Relaxed structures from a DFT study of these cases:
- W on In's site near the interface of amorphous Al2O3 on amorphous In3GaZn2O8
- W on In's site with added H near the interface of amorphous Al2O3 on amorphous In3GaZn2O8

They can include metastable forms and reference structures, such as a clean host or a free molecule. Learned potentials proposed many of the starting structures, and made any amorphous part.

A periodic cell (Al52Ga10HIn29O158WZn20, charge +4), relaxed in r2SCAN:
271
Lattice="11 0 0 0 11 0 0 0 26.1985" pbc="T T T"
O 0.392 10.136 0.226
In 8.343 3.489 0.294
O 7.541 9.422 0.312
In 2.539 3.747 0.562
O 5.624 7.115 0.689
Zn 6.851 0.176 0.754
Zn 3.564 0.372 0.758
Ga 5.751 5.21 1.041
O 9.344 5.158 0.973
In 3.56 7.472 1.126
In 9.449 9.18 1.058
O 5.985 3.164 1.183
O 1.415 7.798 1.238
O 3.866 5.211 1.442
In 0.16 6.11 1.383
Zn 0.007 2.582 1.582
O 9.144 2.297 1.796
O 3.323 9.716 1.782
Zn 1.374 9.769 1.949
O 3.336 2.062 1.954
O 1.058 4.072 2.306
O 9.454 7.551 2.435
O 5.869 0.101 2.491
O 0.856 0.905 2.525
Zn 8.518 5.747 2.596
O 8.927 10.564 2.584
In 5.356 2.119 2.81
O 6.597 5.566 2.759
O 4.08 7.283 3.261
Ga 2.32 1.602 3.449
Zn 4.025 5.128 3.385
Ga 10.388 0.222 3.472
Zn 8.791 2.769 3.584
In 4.31 9.545 3.606
O 0.595 6.609 3.696
O 0.289 9.545 3.665
O 9.377 4.553 4.039
In 7.348 10.648 4.015
Ga 10.214 7.841 4.114
O 7.133 1.878 4.168
O 4.664 3.502 4.253
In 0.596 4.525 4.315
Zn 2.367 7.167 4.27
O 3.402 0.358 4.368
In 6.412 6.93 4.384
O 6.143 8.986 4.356
O 10.085 1.572 4.673
O 1.718 2.634 4.875
O 2.683 5.345 4.877
O 8.508 7.243 5.031
O 3.025 8.699 5.336
Zn 1.253 9.547 5.353
O 8.782 10.254 5.576
In 6.187 2.987 5.672
O 6.729 5.106 5.685
O 10.842 8.245 5.936
In 8.882 5.198 6.001
In 3.1 3.832 6.135
O 6.414 0.327 6.324
Zn 3.608 0.458 6.278
O 0.009 4.916 6.327
In 9.017 1.143 6.431
Zn 0.927 1.684 6.422
O 5.514 7.296 6.615
O 4.416 2.25 6.654
O 7.99 2.978 6.819
In 8.866 8.55 6.836
O 1.566 10.746 6.853
Zn 0.333 6.652 7.05
H 6.145 7.942 7.033
In 3.761 8.283 7.268
Zn 5.869 5.48 7.383
O 9.254 6.591 7.64
O 10.524 1.65 7.713
O 1.977 2.877 7.664
O 4.437 10.352 7.71
O 1.73 7.833 7.909
O 4.171 4.742 8.032
O 7.002 9.022 7.993
W 6.357 10.862 8.032
Ga 0.93 9.596 8.185
O 8.169 0.35 8.344
In 3.824 2.61 8.72
O 10.149 9.295 8.74
O 5.936 1.582 8.789
In 7.732 2.948 8.915
O 6.809 4.878 8.984
In 0.348 3.06 9.098
Zn 8.661 5.699 9.26
O 4.349 8.125 9.325
O 9.478 3.956 9.601
Zn 2.159 7.564 9.882
O 1.717 9.714 9.863
O 3.191 1.08 9.957
In 3.857 10.128 10.018
O 6.016 10.357 10.032
In 9.347 0.119 10.062
In 4.769 5.21 10.104
O 1.935 3.708 10.325
Ga 10.12 8.126 10.324
In 6.519 8.306 10.266
O 8.431 7.313 10.367
O 10.802 1.467 10.472
O 0.422 6.895 10.549
O 4.676 3.194 10.63
Zn 1.43 0.507 10.718
O 7.942 1.732 10.707
Zn 5.983 1.652 10.971
O 3.151 6.354 11.021
O 5.97 6.453 11.237
O 9.828 9.587 11.47
Ga 3.041 2.746 11.612
In 1.433 5.291 11.822
In 9.248 2.863 11.915
Zn 7.914 6.316 12.124
O 3.679 9.541 12.058
O 2.11 1.308 12.344
O 10.882 3.958 12.358
In 4.449 7.444 12.362
O 7.93 4.463 12.488
O 6.219 8.702 12.468
O 5.242 1.274 12.68
O 3.001 4.147 12.785
Zn 5.37 10.391 12.933
O 10.006 1.363 13.292
Ga 9.888 9.012 13.271
O 8.63 7.627 13.37
Ga 0.826 1.433 13.636
O 0.575 8.365 13.655
In 2.386 9.458 13.688
O 0.898 5.671 13.931
O 3.354 7.526 14.016
Al 10.952 4.227 14.099
Ga 5.859 2.098 14.206
O 5.673 3.93 14.187
Al 7.527 4.224 14.217
O 7.692 2.4 14.362
Zn 3.817 4.475 14.421
In 7.115 8.491 14.552
O 1.262 10.944 14.601
O 0.93 2.905 14.713
O 6.271 10.401 14.667
O 9.365 9.925 14.797
O 9.396 4.53 14.861
Al 0.717 7.08 14.898
In 9.105 1.082 15.229
O 7.259 5.734 15.271
O 3.032 9.387 15.713
O 10.157 7.248 15.771
O 5.216 1.575 15.895
O 4.029 5.782 15.915
Al 8.952 5.936 15.897
Al 3.609 7.637 15.885
O 5.601 7.692 15.899
O 1.875 6.877 16.181
Al 6.094 0.054 16.288
O 2.994 3.538 16.255
Al 9.739 8.95 16.291
Al 1.797 10.522 16.31
Al 5.765 5.856 16.365
Al 1.196 2.652 16.491
O 8.048 8.484 16.59
O 10.357 2.08 16.658
Al 2.335 5.199 16.702
O 7.775 0.404 16.773
O 2.028 1.157 16.877
O 0.249 9.706 16.942
Al 4.519 2.874 16.95
O 0.615 4.314 17.037
O 5.742 4.173 17.174
O 8.86 5.118 17.45
O 5.461 9.844 17.392
Al 9.758 3.553 17.467
Al 6.52 8.284 17.481
O 3.821 7.763 17.848
O 8.022 2.858 17.861
O 6.611 6.416 17.936
Al 7.253 4.441 18.104
O 2.558 10.257 18.202
Al 7.889 1.199 18.361
O 4.186 2.028 18.437
O 2.521 5.311 18.447
Al 4.063 9.411 18.368
Al 2.513 1.138 18.715
Al 0.797 9.611 18.689
O 1.394 2.578 18.82
Al 2.694 6.968 18.957
Al 1.104 4.376 19.121
O 6.446 0.586 19.194
O 10.16 3.493 19.247
O 1.307 7.997 19.177
O 6.81 8.559 19.239
O 10.133 9.091 19.312
O 9.309 0.872 19.378
O 0.017 5.74 19.514
O 0.772 0.206 19.58
Al 10.865 1.85 19.577
Al 7.2 6.827 19.677
Al 5.043 1.544 19.947
O 7.488 4.752 19.861
Al 10.649 7.441 19.949
Al 9.41 5.048 20.047
O 8.903 6.817 20.064
O 4.515 9.374 20.156
Al 6.37 9.994 20.316
Al 9.462 10.353 20.3
O 3.342 0.88 20.394
O 3.432 6.795 20.539
O 5.877 2.856 20.933
O 1.856 4.309 20.895
O 5.922 6.41 20.862
O 7.957 10.206 21.114
O 0.426 1.907 21.309
Al 6.102 4.664 21.296
Al 4.814 7.781 21.288
O 5.541 0.374 21.429
Al 0.934 0.191 21.473
Al 3.776 10.493 21.506
Al 2.954 5.504 21.63
O 2.067 9.838 21.589
O 0.145 7.429 21.665
O 9.762 4.681 21.756
O 10.397 10.41 21.78
O 6.16 8.774 21.983
Al 1.401 3.091 22.092
Al 6.419 1.725 22.248
O 4.369 4.591 22.216
Al 1.709 8.155 22.412
Al 0.172 5.761 22.561
O 3.638 8.268 22.602
O 8.117 2.129 22.701
Al 7.579 9.48 22.674
O 7.155 4.773 22.815
O 1.939 6.325 22.804
Al 8.707 3.854 22.905
O 2.791 2.386 22.985
O 0.717 4.071 23.319
O 3.944 10.884 23.349
O 0.979 0.427 23.497
Al 4.138 3.403 23.513
O 9.017 8.849 23.519
Al 10.483 9.993 23.474
O 5.579 2.363 23.695
O 7.041 10.94 23.676
Al 2.626 0.87 23.904
O 0.772 8.803 23.904
O 10.206 5.941 24.046
Al 8.334 1.18 24.232
Al 6.586 5.697 24.238
O 5.043 6.4 24.165
Al 4.14 7.85 24.219
Al 5.376 10.719 24.371
Al 9.343 7.36 24.499
O 9.79 0.277 24.625
O 9.285 3.529 24.558
Al 10.961 4.196 24.885
O 7.625 7.03 24.869
O 5.382 9.028 24.86
O 4.024 3.395 25.304
Al 0.472 0.75 25.368
O 2.845 8.044 25.394
O 2.304 0.808 25.603
Al 5.686 2.578 25.597
O 6.595 4.537 25.592
O 7.445 1.738 25.669
Al 1.066 8.45 25.654
O 0.347 2.503 25.849
Al 6.572 8.13 25.825
O 5.171 0.723 25.85
O 10.31 7.808 25.913
O 1.094 5.066 25.977

A periodic cell (Al52Ga10HIn29O158WZn20, charge +4), relaxed in r2SCAN:
271
Lattice="11 0 0 0 11 0 0 0 26.1985" pbc="T T T"
O 0.403 10.125 0.212
In 8.344 3.509 0.317
O 7.555 9.425 0.307
In 2.556 3.79 0.577
Zn 6.862 0.191 0.694
O 5.634 7.128 0.673
Zn 3.566 0.404 0.752
O 9.286 5.201 1.016
In 9.473 9.172 1.025
Ga 5.769 5.239 1.066
In 3.569 7.49 1.125
O 6.013 3.192 1.205
O 1.418 7.789 1.224
In 0.135 6.114 1.383
O 3.881 5.241 1.454
Zn 0.018 2.596 1.579
O 9.154 2.323 1.82
O 3.334 9.741 1.765
O 3.365 2.092 1.948
Zn 1.389 9.751 1.935
O 1.059 4.098 2.291
O 5.907 0.11 2.435
O 9.47 7.579 2.446
O 0.905 0.928 2.501
O 9.013 10.597 2.511
Zn 8.476 5.8 2.656
In 5.376 2.119 2.82
O 6.549 5.642 2.824
O 4.091 7.346 3.251
Ga 10.453 0.242 3.445
Ga 2.357 1.625 3.447
Zn 4.096 5.169 3.397
Zn 8.809 2.78 3.615
In 4.299 9.569 3.602
O 0.618 6.641 3.722
O 0.32 9.561 3.66
In 7.436 10.663 3.87
O 9.411 4.565 4.037
Ga 10.229 7.865 4.128
O 7.149 1.835 4.206
O 4.705 3.522 4.251
In 0.632 4.551 4.309
Zn 2.405 7.185 4.309
O 3.472 0.41 4.36
In 6.34 6.962 4.535
O 6.137 9.116 4.479
O 10.117 1.559 4.666
O 1.735 2.651 4.864
O 2.708 5.342 4.851
O 8.502 7.255 5.029
O 3.045 8.758 5.331
Zn 1.265 9.546 5.357
O 8.755 10.231 5.537
In 6.212 3.013 5.681
O 6.833 5.052 5.722
H 6.139 10.028 5.761
In 8.931 5.215 5.997
O 10.831 8.277 5.955
In 3.135 3.837 6.129
Zn 3.639 0.416 6.296
O 0.051 4.926 6.334
O 6.262 10.88 6.318
In 9.05 1.092 6.414
Zn 0.952 1.675 6.401
O 5.361 7.118 6.428
O 4.438 2.225 6.623
O 8.015 2.891 6.805
In 8.809 8.528 6.838
O 1.588 10.758 6.842
Zn 0.359 6.677 7.046
In 3.892 8.236 7.246
Zn 5.886 5.553 7.375
O 2.005 2.855 7.646
O 9.303 6.593 7.647
O 10.555 1.588 7.716
O 4.369 10.345 7.835
O 1.792 7.846 7.89
O 4.2 4.674 8.042
O 7.117 9.015 8.174
Ga 0.96 9.584 8.157
W 6.332 10.802 8.221
O 8.147 0.389 8.313
O 5.959 1.573 8.625
In 3.861 2.576 8.704
O 10.171 9.298 8.738
In 7.743 2.929 8.876
O 6.831 4.873 8.961
In 0.374 3.05 9.054
Zn 8.688 5.671 9.236
O 4.394 8.084 9.366
O 9.501 3.923 9.577
Zn 2.182 7.511 9.835
O 1.688 9.731 9.863
In 9.386 0.076 9.981
O 3.187 1.122 10.022
In 3.794 10.117 10.033
O 5.971 10.32 10.018
In 4.773 5.224 10.067
In 6.54 8.21 10.229
O 1.94 3.685 10.315
Ga 10.137 8.099 10.311
O 8.468 7.245 10.394
O 10.764 1.479 10.475
O 0.452 6.879 10.528
O 4.715 3.212 10.629
Zn 1.39 0.498 10.733
O 7.915 1.748 10.694
O 3.164 6.337 11.023
Zn 6.146 2.115 11.329
O 5.983 6.4 11.274
O 9.82 9.566 11.451
Ga 3.035 2.677 11.576
In 9.332 2.83 11.839
In 1.467 5.265 11.82
Zn 7.927 6.235 12.127
O 3.686 9.553 12.068
In 4.464 7.455 12.345
O 2.076 1.267 12.356
O 10.888 3.984 12.352
O 6.235 8.724 12.406
O 7.901 4.354 12.456
O 5.23 1.307 12.758
O 3.005 4.074 12.768
Zn 5.4 10.414 12.892
O 10 1.368 13.301
Ga 9.876 8.973 13.251
O 8.615 7.585 13.362
O 0.569 8.339 13.639
Ga 0.817 1.407 13.663
In 2.381 9.445 13.688
O 0.938 5.641 13.946
O 3.363 7.52 13.999
Al 10.961 4.212 14.097
O 5.668 3.904 14.189
Al 7.534 4.178 14.213
Ga 5.839 2.076 14.317
O 7.67 2.369 14.44
Zn 3.805 4.443 14.403
In 7.109 8.48 14.535
O 1.242 10.913 14.616
O 0.927 2.886 14.723
O 6.255 10.386 14.665
O 9.393 4.523 14.825
O 9.353 9.893 14.777
Al 0.72 7.061 14.89
In 9.106 1.052 15.236
O 7.252 5.699 15.255
O 3.032 9.369 15.71
O 10.156 7.224 15.757
O 4.02 5.758 15.893
Al 8.944 5.917 15.877
Al 3.61 7.619 15.873
O 5.6 7.667 15.882
O 5.196 1.536 15.972
O 1.875 6.87 16.178
Al 6.096 0.015 16.304
O 2.984 3.518 16.265
Al 5.758 5.828 16.346
Al 9.735 8.924 16.276
Al 1.796 10.498 16.318
Al 1.193 2.635 16.506
O 8.045 8.453 16.576
O 10.352 2.061 16.663
Al 2.327 5.186 16.691
O 7.779 0.366 16.783
O 2.022 1.134 16.884
O 0.24 9.682 16.94
Al 4.495 2.862 16.991
O 0.606 4.303 17.032
O 5.727 4.153 17.176
O 8.849 5.094 17.428
O 5.46 9.804 17.394
Al 9.747 3.533 17.465
Al 6.519 8.251 17.474
O 3.821 7.737 17.842
O 8.01 2.837 17.859
O 6.605 6.393 17.925
Al 7.245 4.423 18.096
O 2.555 10.231 18.203
Al 7.877 1.18 18.364
O 2.518 5.295 18.438
Al 4.06 9.383 18.367
O 4.157 2.026 18.476
Al 2.494 1.113 18.729
Al 0.79 9.591 18.688
O 1.381 2.565 18.81
Al 2.691 6.949 18.951
Al 1.1 4.364 19.112
O 6.427 0.569 19.19
O 10.146 3.478 19.244
O 1.302 7.976 19.171
O 6.81 8.537 19.234
O 10.131 9.077 19.317
O 9.302 0.857 19.378
O 0.012 5.723 19.507
O 0.772 0.196 19.567
Al 10.853 1.838 19.572
Al 7.196 6.805 19.671
O 7.482 4.737 19.854
Al 10.643 7.423 19.944
Al 5.027 1.525 19.968
Al 9.405 5.032 20.041
O 8.9 6.799 20.053
O 4.514 9.356 20.153
Al 6.365 9.975 20.311
Al 9.455 10.339 20.3
O 3.321 0.852 20.415
O 3.429 6.783 20.536
O 5.873 2.84 20.941
O 1.855 4.298 20.888
O 5.918 6.394 20.857
O 7.95 10.2 21.11
O 0.428 1.896 21.299
Al 6.097 4.65 21.297
Al 4.816 7.765 21.286
O 5.535 0.359 21.433
Al 0.937 0.181 21.462
Al 3.765 10.458 21.515
Al 2.95 5.493 21.627
O 2.051 9.814 21.578
O 9.76 4.67 21.748
O 0.137 7.413 21.659
O 10.394 10.409 21.774
O 6.161 8.763 21.982
Al 1.4 3.08 22.084
O 4.365 4.585 22.215
Al 6.422 1.71 22.256
Al 1.699 8.142 22.404
Al 0.165 5.748 22.555
O 3.637 8.275 22.591
O 8.12 2.137 22.693
Al 7.573 9.486 22.676
O 7.151 4.774 22.814
O 1.935 6.315 22.799
Al 8.704 3.862 22.906
O 2.789 2.387 22.987
O 0.71 4.057 23.311
O 3.934 10.877 23.35
O 0.978 0.418 23.491
Al 4.136 3.402 23.516
O 9.013 8.854 23.518
Al 10.484 9.995 23.469
O 5.579 2.367 23.697
O 7.041 10.963 23.668
Al 2.621 0.871 23.901
O 0.767 8.792 23.894
O 10.186 5.924 24.03
O 5.046 6.417 24.144
Al 8.35 1.21 24.232
Al 6.581 5.702 24.235
Al 4.15 7.869 24.21
Al 5.373 10.741 24.364
Al 9.343 7.354 24.482
O 9.789 0.277 24.623
O 9.274 3.516 24.563
Al 10.962 4.162 24.88
O 7.626 7.033 24.859
O 5.394 9.046 24.851
O 4.026 3.414 25.308
Al 0.47 0.745 25.367
O 2.855 8.053 25.387
O 2.299 0.819 25.599
Al 5.696 2.612 25.6
O 6.586 4.544 25.592
Al 1.075 8.438 25.641
O 7.452 1.758 25.671
O 5.169 0.749 25.838
O 0.323 2.493 25.843
Al 6.582 8.141 25.813
O 10.32 7.788 25.897
O 1.071 5.058 25.973

A periodic cell (Al52Ga10HIn29O158WZn20, charge +4), relaxed in r2SCAN:
271
Lattice="11 0 0 0 11 0 0 0 26.1985" pbc="T T T"
O 0.402 10.131 0.208
In 8.341 3.513 0.316
O 7.556 9.433 0.303
In 2.559 3.796 0.582
Zn 6.862 0.198 0.698
O 5.631 7.134 0.663
Zn 3.564 0.412 0.753
O 9.29 5.203 1.01
In 9.472 9.174 1.027
Ga 5.773 5.247 1.062
In 3.567 7.497 1.119
O 6.018 3.2 1.202
O 1.416 7.795 1.216
In 0.139 6.116 1.382
O 3.886 5.246 1.451
Zn 0.021 2.594 1.578
O 9.155 2.326 1.814
O 3.338 9.748 1.763
Zn 1.392 9.758 1.932
O 3.373 2.096 1.953
O 1.062 4.097 2.287
O 5.915 0.122 2.44
O 9.483 7.578 2.443
O 0.913 0.928 2.502
O 9.019 10.596 2.516
Zn 8.489 5.798 2.656
In 5.387 2.131 2.824
O 6.56 5.653 2.816
O 4.087 7.352 3.238
Zn 4.108 5.183 3.396
Ga 10.46 0.242 3.451
Ga 2.367 1.62 3.451
Zn 8.821 2.786 3.612
In 4.307 9.566 3.599
O 0.628 6.64 3.719
O 0.33 9.564 3.663
In 7.444 10.676 3.88
O 9.427 4.57 4.04
Ga 10.245 7.867 4.126
O 7.16 1.845 4.21
O 4.728 3.541 4.251
In 0.648 4.55 4.31
Zn 2.412 7.187 4.309
O 3.476 0.403 4.368
In 6.367 6.965 4.533
O 6.154 9.109 4.457
O 10.12 1.571 4.655
O 2.715 5.343 4.846
O 1.753 2.654 4.864
O 8.527 7.264 5.032
O 3.059 8.751 5.335
Zn 1.286 9.554 5.358
O 8.763 10.256 5.548
In 6.236 3.03 5.683
O 6.866 5.065 5.718
H 6.138 9.991 5.758
In 8.959 5.22 6.004
O 10.853 8.283 5.957
In 3.154 3.844 6.129
Zn 3.691 0.415 6.303
O 0.077 4.928 6.341
O 6.23 10.85 6.31
In 9.073 1.121 6.421
Zn 1.006 1.669 6.406
O 5.37 7.12 6.413
O 4.466 2.236 6.612
O 8.014 2.897 6.842
In 8.836 8.54 6.833
O 1.601 10.755 6.848
Zn 0.38 6.684 7.053
In 3.899 8.224 7.252
Zn 5.924 5.573 7.373
O 10.593 1.616 7.689
O 2.06 2.846 7.662
O 9.335 6.603 7.653
O 1.8 7.858 7.911
O 4.363 10.322 7.857
O 4.21 4.7 8.006
O 7.146 8.996 8.149
Ga 0.958 9.6 8.164
W 6.363 10.786 8.214
O 8.165 0.379 8.319
O 5.961 1.548 8.579
In 3.942 2.594 8.709
O 10.175 9.309 8.755
In 7.697 2.918 8.921
In 0.399 3.063 9.025
O 6.84 4.895 8.964
Zn 8.711 5.649 9.218
O 4.46 8.018 9.36
O 9.512 3.907 9.57
Zn 2.112 7.574 9.876
O 1.725 9.745 9.862
O 3.225 1.169 10.046
In 4.68 5.345 10.009
In 3.826 10.144 10.023
O 5.993 10.286 9.995
In 9.322 0.093 10.053
In 6.547 8.181 10.2
O 1.927 3.707 10.327
Ga 10.094 8.093 10.294
O 8.446 7.203 10.403
O 10.781 1.46 10.45
O 0.409 6.884 10.541
O 4.75 3.339 10.621
Zn 1.42 0.519 10.726
O 7.896 1.779 10.727
O 3.117 6.414 11.05
O 5.951 6.393 11.307
Ga 3.089 2.682 11.549
O 9.762 9.54 11.46
Zn 6.301 2.851 11.745
In 9.409 2.789 11.764
In 1.466 5.268 11.824
Zn 7.846 6.19 12.128
O 3.713 9.602 12.062
O 10.818 4.07 12.343
In 4.468 7.515 12.349
O 2.091 1.287 12.356
O 7.746 4.221 12.404
O 6.256 8.769 12.389
O 5.35 1.415 12.693
O 2.998 4.068 12.761
Zn 5.505 10.527 12.758
Ga 9.852 8.914 13.243
O 10.006 1.373 13.293
O 8.578 7.522 13.375
O 0.568 8.345 13.631
Ga 0.826 1.414 13.655
In 2.389 9.474 13.678
O 0.95 5.636 13.963
O 3.349 7.547 13.992
O 5.656 3.841 14.122
Al 10.937 4.231 14.088
Al 7.515 4.141 14.242
Ga 5.84 2.002 14.362
Zn 3.803 4.421 14.396
O 7.661 2.361 14.535
In 7.083 8.529 14.511
O 6.241 10.451 14.644
O 1.233 10.922 14.615
O 0.901 2.9 14.708
O 9.344 4.561 14.751
O 9.322 9.867 14.754
Al 0.725 7.069 14.883
In 9.116 1.03 15.233
O 7.204 5.67 15.241
O 10.152 7.222 15.739
O 3.022 9.382 15.709
Al 8.904 5.94 15.838
O 4.007 5.759 15.866
Al 3.599 7.631 15.861
O 5.589 7.676 15.865
O 5.175 1.525 16.016
O 1.87 6.885 16.18
Al 6.096 0.012 16.316
O 2.97 3.52 16.255
Al 5.734 5.837 16.341
Al 9.723 8.915 16.265
Al 1.785 10.505 16.317
Al 1.176 2.642 16.493
O 8.033 8.428 16.554
O 10.34 2.069 16.652
Al 2.31 5.192 16.675
O 7.785 0.342 16.792
O 2.004 1.142 16.885
O 0.222 9.687 16.932
Al 4.471 2.867 17.006
O 0.591 4.308 17.017
O 5.707 4.156 17.164
O 8.827 5.088 17.379
O 5.453 9.795 17.386
Al 9.73 3.534 17.463
Al 6.51 8.246 17.465
O 3.816 7.736 17.834
O 7.994 2.834 17.857
O 6.59 6.393 17.913
Al 7.232 4.424 18.08
O 2.544 10.234 18.197
Al 7.867 1.178 18.364
O 2.508 5.296 18.424
Al 4.049 9.384 18.36
O 4.132 2.041 18.493
Al 2.474 1.118 18.735
Al 0.778 9.595 18.682
O 1.364 2.574 18.811
Al 2.682 6.95 18.942
Al 1.094 4.37 19.11
O 6.409 0.569 19.179
O 10.127 3.483 19.238
O 1.293 7.978 19.159
O 6.806 8.535 19.224
O 10.123 9.081 19.315
O 9.293 0.863 19.378
O 0.002 5.724 19.497
O 0.764 0.203 19.561
Al 10.84 1.846 19.575
Al 7.188 6.803 19.663
O 7.475 4.744 19.837
Al 10.637 7.425 19.937
Al 5.013 1.525 19.974
Al 9.396 5.034 20.042
O 8.893 6.801 20.044
O 4.506 9.356 20.144
Al 6.356 9.974 20.305
Al 9.449 10.344 20.298
O 3.306 0.849 20.42
O 3.42 6.785 20.528
O 5.91 6.393 20.848
O 5.87 2.84 20.939
O 1.847 4.304 20.884
O 7.941 10.204 21.102
O 0.42 1.902 21.298
Al 6.088 4.649 21.294
Al 4.809 7.765 21.278
O 5.527 0.358 21.428
Al 0.934 0.186 21.461
Al 3.756 10.45 21.517
Al 2.944 5.497 21.623
O 2.039 9.811 21.571
O 9.754 4.673 21.745
O 0.131 7.412 21.652
O 10.388 10.416 21.77
O 6.157 8.764 21.969
Al 1.395 3.086 22.082
O 4.359 4.586 22.209
Al 6.419 1.706 22.256
Al 1.691 8.145 22.4
Al 0.16 5.752 22.555
O 3.634 8.286 22.581
O 8.117 2.142 22.689
Al 7.565 9.491 22.669
O 7.146 4.78 22.808
O 1.932 6.322 22.796
Al 8.698 3.867 22.905
O 2.784 2.393 22.985
O 0.705 4.063 23.308
O 3.929 10.881 23.349
O 0.978 0.421 23.486
Al 4.132 3.406 23.515
O 9.006 8.86 23.51
Al 10.477 9.999 23.465
O 5.574 2.37 23.694
O 7.035 10.973 23.657
Al 2.618 0.878 23.9
O 0.76 8.796 23.888
O 10.179 5.93 24.026
O 5.041 6.423 24.127
Al 8.349 1.218 24.229
Al 6.576 5.71 24.229
Al 4.148 7.877 24.202
Al 5.369 10.749 24.363
Al 9.338 7.361 24.478
O 9.787 0.281 24.618
O 9.271 3.518 24.559
O 5.396 9.052 24.841
Al 10.96 4.161 24.882
O 7.621 7.04 24.853
O 4.025 3.418 25.306
Al 0.468 0.748 25.365
O 2.854 8.063 25.378
O 2.297 0.826 25.597
Al 5.695 2.618 25.599
O 6.583 4.55 25.584
Al 1.071 8.444 25.637
O 7.45 1.762 25.667
O 5.168 0.755 25.838
O 0.317 2.495 25.84
Al 6.582 8.15 25.809
O 10.315 7.797 25.891
O 1.072 5.06 25.97
